Relaxed surfaces of YSbO4 (P2/c)

Miller indices refer to the conventional cell with roughly a = 5.1 Å, b = 5.5 Å, c = 5.3 Å, beta = 95.0°. A slab's termination, or an adsorbate's site, needn't be the most stable one. Unless it was free, the lattice is the bulk crystal's, which may come from another functional.

A (11-1) slab (32 O, 8 Sb and 8 Y atoms), relaxed in r2SCAN:
48
Lattice="6.9463 0 0 -3.3303 6.8091 0 0 0 27.0249" pbc="T T F"
O 2.474 4.987 7.684
O -0.581 4.837 7.813
O 4.807 2.399 7.898
O 0.707 1.952 8.407
O 3.022 0.44 8.645
Y 2.817 2.828 8.606
Sb 1.021 5.849 8.612
Y -2.451 6.429 8.813
Sb -0.743 3.167 8.894
O 2.408 6.77 9.611
O 0.797 4.292 9.826
O 4.548 4.33 9.774
O -1.005 2.543 10.83
O 2.825 2.496 10.862
O 1.211 0.16 11.008
Sb 4.379 3.667 11.654
Y 6.051 0.424 11.789
O 0.607 6.461 11.755
Sb 2.572 0.935 12.132
Y 0.91 4.157 12.071
O 3.002 4.936 12.073
O -1.194 4.45 12.734
O 4.126 2.082 12.916
O 1 2.027 12.963
O 6.151 0.227 14.109
O 2.33 0.283 14.061
O 1.194 4.668 14.291
Sb 0.759 1.375 14.893
O 3.944 4.183 14.952
Y -0.91 4.961 14.954
Y 4.226 1.886 15.236
O -0.607 2.657 15.27
Sb 2.568 5.452 15.371
O 2.119 2.149 16.017
O -2.825 6.623 16.163
O 1.005 6.576 16.195
O -0.797 4.827 17.199
O 2.398 4.788 17.251
O 4.538 2.349 17.414
Sb 0.743 5.951 18.131
Y 2.451 2.689 18.212
O 0.308 1.869 18.38
Sb -1.021 3.269 18.413
Y -2.817 6.29 18.419
O 2.623 0.358 18.617
O 2.139 6.72 19.126
O 0.581 4.282 19.212
O 4.473 4.132 19.341

A (10-1) slab (24 O, 6 Sb and 6 Y atoms), relaxed in r2SCAN:
36
Lattice="5.5718 0 0 0 6.9463 0 0 0 25.9426" pbc="T T F"
O 0.642 5.681 7.489
O 2.974 2.909 7.968
Y 1.27 0.789 8.21
O 3.067 6.016 8.206
Sb 1.729 4.341 8.25
O 0.414 2.894 8.404
O 5.069 0.581 9.532
Y 4.303 2.688 9.882
Sb 3.785 6.166 10.021
O 2.422 0.876 10.074
O 2.327 4.604 10.131
O 5.029 4.759 10.391
O 0.5 2.371 11.548
O 3.281 6.494 11.945
Sb 1.822 1.058 12.006
O 3.188 2.626 12.009
Y 1.113 4.441 12.031
O 0.598 6.585 12.389
O 4.974 4.263 13.553
O 2.384 1.276 13.934
Sb 3.75 2.844 13.937
Y 4.459 6.407 13.911
O 2.291 4.354 13.997
O 5.072 1.531 14.394
O 0.543 6.089 15.551
O 3.245 6.244 15.812
O 3.149 3.026 15.869
Sb 1.787 4.682 15.922
Y 1.269 1.214 16.06
O 0.503 3.321 16.411
O 5.158 1.008 17.538
Y 4.302 3.113 17.733
O 2.505 4.832 17.736
Sb 3.843 6.507 17.693
O 2.598 0.993 17.975
O 4.93 5.166 18.453
